Relaxed structures: amorphous Ti70Ta17Zr13

A learned potential made each cell by melting and quenching, and DFT then relaxed it at 0 K.

A cell of the glass, with its volume free (Ta16Ti68Zr13), relaxed in r2SCAN:
97
Lattice="12.098 0 0 0 12.098 0 0 0 12.098" pbc="T T T"
Ti 1.739 0.071 0.111
Ta 4.655 0.9 0.625
Ti 7.499 2.019 0.706
Ti 2.029 5.758 0.698
Ta 4.854 6.085 0.688
Ti 9.786 7.472 0.697
Ti 5.28 8.955 0.737
Ti 8.169 4.822 0.797
Ti 2.854 3.151 0.915
Ti 11.069 4.936 0.987
Ta 1.566 9.358 0.965
Ti 11.445 1.748 1.246
Ti 8.263 9.566 1.436
Ti 3.477 10.879 2.182
Ti 0.138 11.506 2.335
Ti 6.542 0.046 2.394
Ti 1.942 1.238 2.518
Ti 6.334 3.796 2.535
Ti 0.34 6.774 2.496
Ti 3.417 7.74 2.514
Ta 11.162 9.122 2.494
Zr 6.696 7.029 2.636
Ta 9.335 3.109 2.655
Ti 0.84 3.82 2.762
Ti 3.5 4.842 2.793
Ti 9.486 6.267 3.034
Zr 9.382 11.942 2.951
Ti 4.448 2.111 3.114
Ti 5.948 9.68 3.187
Ta 11.386 1.688 4.141
Ti 9.031 8.889 4.097
Ti 1.622 9.53 4.088
Ta 7.524 1.754 4.438
Ti 11.16 4.911 4.455
Ti 7.731 4.708 4.629
Ti 1.828 5.961 4.633
Zr 4.576 12.029 4.753
Zr 4.825 5.895 4.874
Ti 11.309 10.852 4.85
Ti 1.599 0.264 4.978
Ta 11.572 7.835 4.992
Ta 7.393 10.903 5.043
Zr 2.53 3.132 5.102
Ti 4.307 8.926 5.124
Ti 5.428 3.109 5.62
Ta 6.923 7.805 5.666
Ti 9.57 3.233 5.951
Ti 9.325 6.583 5.981
Ti 0.092 3.293 6.344
Ti 2.193 7.768 6.45
Zr 9.412 0.396 6.452
Ti 2.979 10.848 6.68
Ti 6.39 0.582 6.903
Zr 9.231 9.318 6.906
Ti 0.064 5.897 6.967
Ti 0.05 0.818 7.143
Ti 3.319 1.467 7.222
Ta 6.696 5.249 7.162
Zr 0.41 9.71 7.179
Ti 5.791 9.921 7.176
Ti 2.948 5.087 7.281
Ti 4.774 7.301 7.386
Ti 7.498 2.71 7.59
Ti 9.456 5.108 8.08
Ta 1.542 3.046 8.636
Ti 4.851 3.384 8.607
Ti 7.594 7.475 8.583
Ti 10.77 2.791 8.701
Ta 3.414 9.297 8.73
Ti 7.553 10.999 8.867
Ti 4.739 11.765 8.928
Zr 10.902 7.706 8.974
Ti 1.878 7.007 9.083
Zr 10.64 10.919 9.121
Zr 1.733 12.057 9.111
Ti 8.838 1.128 9.466
Ti 0.029 5.125 9.701
Zr 5.102 6.272 9.87
Zr 7.386 4.213 10.013
Ti 5.862 9.132 10.051
Ti 6.273 1.494 10.292
Ti 1.142 9.626 10.31
Ti 2.883 4.66 10.435
Ta 3.311 1.852 10.575
Ta 11.53 0.844 10.679
Ti 9.714 5.798 10.786
Ti 8.778 9.286 10.805
Ti 3.156 7.951 11.285
Ti 3.665 10.693 11.258
Ta 9.794 3.006 11.364
Ti 0.694 3.092 11.39
Ti 0.151 7.43 11.585
Ti 7.274 7.225 11.702
Ti 6.651 11.138 11.71
Ti 5.253 3.507 11.833
Ti 9.208 12.051 11.969
Ti 11.206 10.285 12.065

A cell of the glass, with its volume free (Ta18Ti72Zr13), relaxed in r2SCAN:
103
Lattice="12.3614 0 0 0 12.3614 0 0 0 12.3614" pbc="T T T"
Zr 10.046 8.735 0.052
Ti 2.531 2.194 0.534
Ta 0.35 9.448 0.457
Ta 3.112 9.567 0.534
Ti 1.237 12.024 0.472
Ta 4.314 7.023 0.762
Ti 8.199 11.432 0.894
Ti 12.078 2.205 0.983
Zr 11.768 6.151 1.047
Ti 5.072 4.325 1.133
Zr 7.248 8.309 1.148
Ti 5.669 10.567 1.104
Ti 9.283 1.638 1.391
Zr 5.783 1.075 1.595
Ti 2.344 4.849 1.608
Zr 10.943 11.584 1.649
Zr 10.037 4.117 2.111
Ta 6.918 5.829 2.487
Ti 1.953 7.802 2.54
Ti 3.624 11.585 2.454
Ti 7.222 3.188 2.551
Ti 9.487 6.886 2.707
Ta 1.625 1.107 2.936
Ta 11.475 8.727 2.887
Ti 4.533 8.83 3.121
Ta 8.926 9.838 3.135
Ti 1.139 10.57 3.116
Ti 0.418 3.695 3.321
Ti 3.803 2.924 3.443
Ti 4.276 6.029 3.352
Ti 8.667 0.176 3.538
Ti 11.315 1.402 3.663
Ti 6.219 10.998 3.79
Ti 12.22 6.51 4.131
Ti 7.173 8.083 4.166
Ta 6.39 1.447 4.534
Ti 8.92 2.854 4.516
Ti 2.342 4.996 4.746
Ti 6.043 4.237 4.798
Ta 3.724 0.535 4.858
Ti 10.675 10.991 4.943
Ti 8.468 5.67 4.979
Ti 2.806 7.666 5.189
Ti 2.872 10.365 5.228
Ta 11.064 4.566 5.347
Ti 10.066 8.045 5.323
Ti 1.531 2.263 5.461
Ti 0.296 9.267 5.486
Ti 0.696 12.139 5.622
Ti 5.422 6.798 5.898
Ti 5.311 9.458 5.912
Ti 8.094 10.411 5.91
Ti 8.828 0.675 6.249
Ti 11.22 2.014 6.403
Zr 4.08 2.943 6.576
Ti 1.008 4.38 6.947
Zr 5.723 12.127 6.893
Ti 6.936 2.433 7.031
Ti 9.222 3.87 7.047
Ti 7.909 7.542 7.023
Zr 0.609 7.193 7.124
Ta 6.721 5.091 7.449
Ti 2.892 12.165 7.477
Ti 3.319 5.827 7.557
Ti 10.325 6.296 7.666
Zr 3.177 8.861 7.769
Ti 10.665 11.86 7.791
Ti 0.672 1.247 8.06
Ti 0.717 10.645 8.079
Zr 9.962 9.191 8.157
Ti 6.882 9.618 8.45
Ti 7.959 12.151 8.73
Ti 9.848 1.883 8.838
Ti 11.467 3.985 8.76
Ti 5.528 7.162 8.77
Ti 4.902 4.115 9.147
Ti 4.679 1.167 9.182
Ti 2.341 3.147 9.211
Ta 1.179 5.733 9.435
Ti 4.487 10.849 9.492
Ta 8.535 4.9 9.61
Ta 7.179 2.433 9.661
Ti 8.187 7.562 9.955
Ti 12.291 8.523 9.98
Ti 3.107 7.688 10.185
Ti 2.085 0.726 10.387
Ti 10.829 6.222 10.523
Ti 11.986 1.717 10.609
Ti 1.918 10.33 10.563
Ta 8.39 10.312 10.716
Zr 11.423 11.257 10.662
Ti 6.126 5.639 11.149
Zr 5.674 8.876 11.114
Ti 6.516 12.322 11.061
Ti 9.184 0.793 11.162
Ti 3.349 5.104 11.208
Ti 4.606 2.626 11.3
Ta 10.179 3.5 11.441
Ti 0.731 4.063 11.578
Ta 3.949 12.2 11.986
Ta 1.619 7.053 12.093
Ti 7.497 3.204 12.206
Ti 8.627 5.859 12.34

A cell of the glass, with its volume free (Ta16Ti68Zr13), relaxed in r2SCAN:
97
Lattice="12.1015 0 0 0 12.1015 0 0 0 12.1015" pbc="T T T"
Ti 1.028 3.512 -0.001
Ti 8.745 9.146 0.172
Ti 1.663 10.887 0.2
Ti 0.448 8.23 0.447
Ti 11.088 10.701 0.445
Ta 3.506 8.878 0.811
Ta 3.531 2.804 0.917
Zr 8.157 4.532 1.11
Ti 0.082 5.675 1.17
Ti 5.389 7.031 1.237
Ti 7.172 11.901 1.204
Zr 4.105 12.074 1.328
Ti 0.919 1.217 1.443
Ti 9.739 0.69 1.493
Ti 10.829 3.164 1.45
Ti 6.137 2.233 2.021
Ti 3.294 5.241 2.14
Ti 7.989 7.345 2.126
Ti 10.665 8.361 2.354
Ti 9.136 10.327 2.597
Ti 0.26 10.732 2.688
Ta 1.049 3.636 2.929
Zr 6.104 9.646 2.918
Zr 1.532 7.566 2.964
Ti 5.785 4.758 3.085
Ti 3.014 10.179 3.188
Ta 8.682 2.583 3.254
Zr 10.164 5.788 3.273
Ti 3.724 2.758 3.608
Ta 11.256 1.196 3.658
Ta 4.269 7.585 3.852
Ti 1.901 0.693 4.024
Zr 4.946 0.273 4.194
Zr 7.907 12.016 4.26
Ti 6.692 7.032 4.727
Ti 8.904 8.4 4.69
Ti 3.433 5.087 4.824
Ti 8.022 4.685 4.856
Ta 0.656 5.617 4.89
Ti 10.742 3.661 4.964
Ta 6.32 2.652 5.131
Ti 1.198 10.286 5.122
Ti 11.507 8.228 5.169
Ti 10.393 10.79 5.264
Ti 4.242 9.838 5.587
Ti 1.267 3.034 5.728
Ti 2.286 7.64 5.895
Ti 6.904 9.588 5.955
Zr 9.044 1.671 6.249
Ti 9.79 6.167 6.21
Ti 12.038 0.74 6.26
Ta 3.923 2.315 6.446
Ti 5.549 4.989 6.535
Ti 2.596 11.976 6.742
Ti 6.232 0.334 6.901
Ti 4.801 7.508 6.917
Ti 2.741 4.654 7.358
Ti 11.898 4.988 7.444
Ti 7.471 7.078 7.416
Ta 9.846 8.636 7.417
Ti 0.036 10.193 7.389
Ti 8.452 4.241 7.61
Ta 8.465 11.037 7.684
Ti 0.287 7.575 7.91
Ti 2.578 9.358 7.912
Ti 10.799 2.743 8.205
Ti 6.046 2.867 8.187
Zr 5.241 9.94 8.327
Ti 1.441 1.941 8.414
Ti 10.738 0.043 8.572
Ti 4.118 0.847 8.844
Ta 2.838 6.731 8.816
Ti 8.427 1.503 9.073
Ti 5.585 5.822 9.237
Ta 9.547 6.435 9.189
Ti 1.367 11.481 9.458
Ta 1.085 4.318 9.609
Ti 7.765 8.901 9.586
Ti 3.783 3.614 9.812
Ti 6.615 11.558 9.882
Zr 10.986 9.326 10.061
Ti 7.689 4.212 10.172
Ti 1.889 8.764 10.413
Ti 0.042 6.541 10.55
Ti 4.7 7.982 10.547
Ti 10.45 4.217 10.765
Ti 3.837 10.838 10.762
Zr 11.449 1.329 10.971
Ta 2.475 1.363 11.003
Ti 8.965 11.527 10.978
Zr 5.695 1.752 11.218
Ti 7.331 6.794 11.301
Ti 8.489 2.062 11.735
Zr 2.754 6.08 11.662
Ta 5.501 4.655 11.967
Ti 6.131 9.588 12.045
Ti 9.924 6.712 12.065

A cell of the glass, with its volume free (Ta16Ti68Zr13), relaxed in r2SCAN:
97
Lattice="12.1116 0 0 0 12.1116 0 0 0 12.1116" pbc="T T T"
Ti 11.421 1.101 0.047
Ta 10.583 5.709 0.033
Ti 8.921 0.432 0.123
Ti 11.733 8.272 0.281
Zr 6.283 11.361 0.417
Ti 3.801 6.697 0.535
Ti 7.084 8.197 0.459
Ti 7.798 5.283 0.621
Ti 6.905 2.168 0.791
Ti 0.443 11 0.842
Ta 5.158 4.292 0.881
Ta 9.586 10.075 0.895
Ti 2.396 4.099 1.299
Ta 3.145 11.358 1.417
Ti 9.384 2.548 1.746
Ti 11.694 3.791 1.703
Ta 1.92 8.708 1.746
Ti 4.412 1.777 1.899
Ta 4.75 8.923 1.954
Ti 0.506 6.3 2.09
Ti 9.479 7.398 2.099
Ti 0.948 1.543 2.339
Ti 10.59 0.096 2.581
Ta 6.152 6.508 2.562
Ti 7.825 0.531 2.829
Ti 9.344 4.842 3.012
Ta 11.237 9.364 2.999
Ti 6.871 3.816 3.11
Ti 3.215 6.767 3.204
Zr 7.971 9.643 3.22
Ti 5.289 11.318 3.27
Ti 4.068 4.122 3.647
Ti 0.98 11.235 3.573
Ti 1.064 3.972 3.859
Zr 3.057 0.979 4.191
Ti 10.625 2.578 4.18
Ti 3.071 9.552 4.173
Ti 5.693 1.776 4.428
Ti 0.829 7.766 4.442
Ti 10.915 6.049 4.5
Ti 5.687 8.82 4.622
Ti 7.926 6.725 4.74
Ti 8.102 2.096 5.166
Zr 10.081 11.437 5.309
Ti 7.11 11.508 5.314
Ti 0.431 1.354 5.39
Zr 4.905 6.373 5.397
Ti 10.052 8.557 5.44
Ti 2.089 5.536 5.744
Ti 6.324 4.155 5.806
Ti 9.138 4.473 5.874
Ta 0.56 9.881 6.09
Zr 4.46 11.192 6.285
Zr 2.908 2.86 6.419
Ti 11.857 4.017 6.35
Ti 2.629 8.107 6.497
Ti 7.663 9.179 6.735
Ti 10.156 1.801 6.944
Ti 12.067 7 7.006
Ti 1.888 0.061 7.255
Zr 5.783 1.775 7.51
Ti 9.309 6.676 7.457
Ti 5.21 8.526 7.516
Ti 4.356 4.767 7.801
Ti 8.317 11.824 7.812
Ti 6.697 6.001 7.925
Ti 11.379 11.537 7.937
Ti 8.231 3.363 8.229
Ta 10.091 9.048 8.266
Ti 1.41 4.956 8.449
Ta 0.512 2.152 8.504
Ti 3.053 10.058 8.627
Ti 10.811 4.436 8.769
Ti 0.719 9.048 8.771
Ti 5.871 11.019 8.924
Ti 3.186 1.68 9.124
Zr 3.182 7.142 9.13
Ta 7.202 8.409 9.34
Ti 10.175 1.003 9.682
Ti 11.38 6.96 9.765
Ta 7.311 1.139 9.987
Ti 8.473 5.741 9.959
Ta 6.293 3.843 10.08
Ti 1.028 11.969 10.067
Ti 8.284 10.552 10.343
Zr 3.355 4.315 10.52
Ta 11.004 10.41 10.616
Ti 5.811 6.372 10.7
Ta 3.743 11.652 10.767
Zr 9.321 3.246 11.036
Zr 4.74 9.115 11.048
Zr 0.384 3.56 11.073
Ti 9.311 8.044 11.107
Ti 1.915 9.382 11.202
Ti 4.9 1.85 11.313
Ti 1.344 6.305 11.468
Ti 2.268 1.579 11.934

A cell of the glass, with its volume free (Ta18Ti72Zr13), relaxed in r2SCAN:
103
Lattice="12.3416 0 0 0 12.3416 0 0 0 12.3416" pbc="T T T"
Ti 11.795 5.903 0.19
Ti 2.188 4.55 0.26
Ti 5.789 8.38 0.292
Ti 2.018 1.592 0.371
Ti 4.511 11.394 0.388
Ti 0.797 11.125 0.597
Ti 11.326 8.984 0.686
Ti 6.875 5.876 0.934
Ti 8.987 7.552 0.966
Ta 7.891 10.082 1.16
Ti 1.415 7.743 1.308
Ti 9.398 4.698 1.481
Ti 12.223 3.538 1.663
Ta 7.389 0.485 1.841
Ti 3.621 9.192 1.802
Ti 4.124 3.979 1.91
Ti 10.28 11.429 1.913
Ta 6.762 3.296 2.09
Ti 9.792 2.001 2.167
Ta 0.051 0.797 2.346
Ti 4.574 6.598 2.359
Ti 4.695 1.356 2.523
Ti 2.65 11.852 2.483
Ti 11.721 7.206 2.793
Ti 6.792 8.332 2.822
Ta 2.171 2.374 2.986
Ti 1.767 5.264 2.962
Zr 5.489 10.908 3.098
Zr 0.35 9.956 3.225
Ti 9.64 8.895 3.275
Ti 8.334 6.305 3.499
Ti 10.868 5.121 3.888
Ti 8.115 10.863 3.916
Zr 2.669 7.938 4.085
Ti 6.051 5.134 4.218
Ti 11.395 2.615 4.396
Ti 10.018 0.431 4.49
Zr 8.585 3.549 4.499
Ti 4.378 3.103 4.554
Zr 6.839 1.122 4.652
Zr 0.752 0.108 5.098
Ti 3.957 0.592 5.174
Ti 0.626 6.281 5.321
Zr 5.56 7.88 5.343
Ti 3.472 5.481 5.418
Zr 3.106 10.472 5.418
Zr 1.4 3.376 5.501
Ti 10.668 10.315 5.59
Zr 10.363 7.335 5.766
Ti 8.222 8.878 6.046
Ti 0.792 9.103 6.018
Ti 6.183 10.783 6.049
Ti 7.817 5.893 6.294
Ti 6.309 3.502 6.607
Ti 8.79 11.816 6.749
Zr 10.704 4.506 6.818
Ta 11.257 1.289 7.017
Ti 3.323 7.913 7.017
Ti 8.642 2.188 7.174
Ta 5.576 0.927 7.399
Ti 3.626 3.201 7.398
Ta 5.306 5.843 7.713
Zr 2.33 0.458 7.78
Ti 1.558 5.934 7.802
Ti 12.156 11.102 7.841
Ti 0.781 3.127 8.148
Ta 11.982 7.993 8.08
Ta 4.37 10.571 8.066
Ti 6.392 8.472 8.202
Ti 9.689 9.701 8.353
Ta 8.941 7.098 8.566
Ta 7.141 11.193 8.806
Ti 8.162 4.418 8.879
Ta 1.971 9.382 8.859
Ti 10.434 2.846 9.215
Ti 9.879 0.08 9.322
Ti 5.556 3.31 9.297
Ti 11.412 5.584 9.408
Ti 7.489 1.527 9.579
Ti 3.206 4.983 9.577
Ti 4.065 7.582 9.646
Ti 4.9 0.372 9.846
Ti 0.218 0.994 9.764
Ta 2.854 2.349 10.079
Ti 6.535 6.355 10.267
Ti 1.275 6.99 10.457
Ti 10.84 8.056 10.472
Ti 5.082 9.886 10.547
Ti 12.34 10.379 10.486
Ti 7.988 8.772 10.688
Ti 2.457 11.805 10.673
Ta 0.619 3.768 10.791
Ta 9.236 5.847 11.133
Ti 9.796 10.785 11.496
Ti 7.037 11.602 11.488
Ta 2.507 9.289 11.62
Ta 7.561 3.653 11.691
Ti 4.953 4.632 11.673
Ti 10.509 3.411 11.807
Ti 8.893 1.139 12.035
Ti 11.487 0.819 12.181
Zr 5.249 1.787 12.167
Ti 3.544 6.834 12.234
